Relaxed crystal structures

FeGa2Al (P63/mmc), relaxed in r2SCAN:
{"group": "P6_3/mmc", "cell": {"a": 4.11, "c": 7.829}, "sites": [["Fe", "2c", "1/3", "2/3", 0.25], ["Ga", "4f", "1/3", "2/3", 0.5753], ["Al", "2b", 0, 0, 0.25]]}

FeGa2Al (P21/c), relaxed in r2SCAN:
{"group": "P2_1/n", "cell": {"a": 6.177, "b": 6.178, "c": 6.463, "beta": 89.68}, "sites": [["Fe", "4e", 0.3434, 0.3432, -0.0008], ["Al", "4e", 0.1588, 0.156, 0.2661], ["Ga", "4e", 0.1521, 0.1552, 0.7377], ["Ga", "2c", 0, 0.5, 0], ["Ga", "2b", 0.5, 0, 0]]}

FeGa2Al (Cmmm), relaxed in r2SCAN:
{"group": "Cmmm", "cell": {"a": 8.734, "b": 8.747, "c": 6.463}, "sites": [["Fe", "4g", 0.3432, 0, 0], ["Fe", "4j", 0, 0.1561, 0.5], ["Al", "8o", 0.1564, 0, 0.2659], ["Ga", "8n", 0, 0.3443, 0.237], ["Ga", "4e", 0.25, 0.25, 0], ["Ga", "4f", 0.25, 0.25, 0.5]]}

FeGa2Al (P42nm), relaxed in r2SCAN:
{"group": "P4_2nm", "cell": {"a": 6.182, "c": 6.464}, "sites": [["Fe", "4c", 0.3434, 0.3434, 0], ["Al", "4c", 0.1568, 0.1568, 0.2669], ["Ga", "4c", 0.1553, 0.1553, 0.7377], ["Ga", "4b", 0, 0.5, 0.0031]]}

FeGa2Al (Pmn21), relaxed in r2SCAN:
{"group": "Pmn2_1", "cell": {"a": 6.464, "b": 6.176, "c": 6.179}, "sites": [["Fe", "2a", 0, 0.0913, 0.343], ["Fe", "2a", 0, 0.4049, 0.6564], ["Al", "4b", 0.2665, 0.9076, 0.155], ["Ga", "4b", 0.2618, 0.5964, 0.8443], ["Ga", "2a", 0, 0.747, 0.4929], ["Ga", "2a", 0, 0.2449, -0.0016]]}

FeGa2Al (P-421m), relaxed in r2SCAN:
{"group": "P-42_1m", "cell": {"a": 6.179, "c": 32.319}, "sites": [["Fe", "4e", 0.3439, 0.8439, 0.1492], ["Fe", "4e", 0.3432, 0.8432, 0.3492], ["Fe", "4e", 0.343, 0.843, 0.5503], ["Fe", "4e", 0.3436, 0.8436, 0.7513], ["Fe", "4e", 0.344, 0.844, 0.9503], ["Al", "4e", 0.1568, 0.6568, 0.003], ["Al", "4e", 0.1564, 0.6564, 0.2019], ["Al", "4e", 0.1572, 0.6572, 0.8043], ["Al", "4e", 0.1567, 0.6567, 0.0964], ["Al", "4e", 0.1567, 0.6567, 0.8976], ["Ga", "4e", 0.1554, 0.6554, 0.4022], ["Ga", "4e", 0.1554, 0.6554, 0.6033], ["Ga", "4e", 0.1559, 0.6559, 0.2961], ["Ga", "4e", 0.1553, 0.6553, 0.4972], ["Ga", "4e", 0.155, 0.655, 0.6985], ["Ga", "4d", 0, 0, 0.0497], ["Ga", "4d", 0, 0, 0.149], ["Ga", "4d", 0, 0, 0.2482], ["Ga", "4d", 0, 0, 0.349], ["Ga", "4d", 0, 0, 0.4497]]}

FeGa2Al (P42/m), relaxed in r2SCAN:
{"group": "P4_2/m", "cell": {"a": 8.737, "c": 6.461}, "sites": [["Fe", "4j", 0.0921, 0.7504, 0], ["Fe", "4j", 0.5945, 0.2499, 0], ["Al", "8k", 0.9061, 0.7515, 0.2657], ["Ga", "8k", 0.4048, 0.2484, 0.2625], ["Ga", "2a", 0, 0, 0], ["Ga", "2b", 0.5, 0.5, 0], ["Ga", "2c", 0, 0.5, 0], ["Ga", "2d", 0, 0.5, 0.5]]}

FeGa2Al (P2/m), relaxed in r2SCAN:
{"group": "P2/m", "cell": {"a": 6.179, "b": 6.463, "c": 12.357, "beta": 90.04}, "sites": [["Fe", "2m", 0.1553, 0, 0.1709], ["Fe", "2m", 0.1576, 0, 0.6725], ["Fe", "2n", 0.3426, 0.5, 0.4221], ["Fe", "2n", 0.3442, 0.5, 0.9214], ["Ga", "1a", 0, 0, 0], ["Ga", "1b", 0, 0.5, 0], ["Ga", "1c", 0, 0, 0.5], ["Ga", "1f", 0, 0.5, 0.5], ["Ga", "2m", 0.4998, 0, 0.7527], ["Ga", "2n", 0.497, 0.5, 0.7493], ["Ga", "4o", 0.1547, 0.2378, 0.3263], ["Ga", "4o", 0.3455, 0.2632, 0.5783], ["Al", "4o", 0.1566, 0.2339, 0.8293], ["Al", "4o", 0.3427, 0.2656, 0.0778]]}

FeGaAl2 (P42/mnm), relaxed in r2SCAN:
{"group": "P4_2/mnm", "cell": {"a": 6.174, "c": 6.432}, "sites": [["Fe", "4f", 0.344, 0.344, 0], ["Ga", "4c", 0, 0.5, 0], ["Al", "8j", 0.1569, 0.1569, 0.2651]]}
